Relaxed structures from a DFT study of gaseous Ru(O)H; name: hydridooxoruthenium

They can include metastable forms and fragments. An ion may have rearranged or come apart. Learned potentials proposed many of the starting structures.

The neutral form of Ru(O)H (1 H, 1 O and 1 Ru atoms, quartet), relaxed in ωB97X-D3(BJ):
3
pbc="F F F"
Ru -0.265 -0.032 0.608
O 1.337 -0.116 0.148
H -1.072 0.148 -0.756

The cation of Ru(O)H (1 H, 1 O and 1 Ru atoms, charge +1, triplet), relaxed in ωB97X-D3(BJ):
3
pbc="F F F"
Ru -0.245 -0.052 0.589
O 1.306 -0.104 0.151
H -1.061 0.156 -0.74

The anion of Ru(O)H (1 H, 1 O and 1 Ru atoms, charge -1, triplet), relaxed in ωB97X-D3(BJ):
3
pbc="F F F"
Ru -0.269 -0.016 0.54
O 1.392 -0.164 0.296
H -1.123 0.18 -0.836
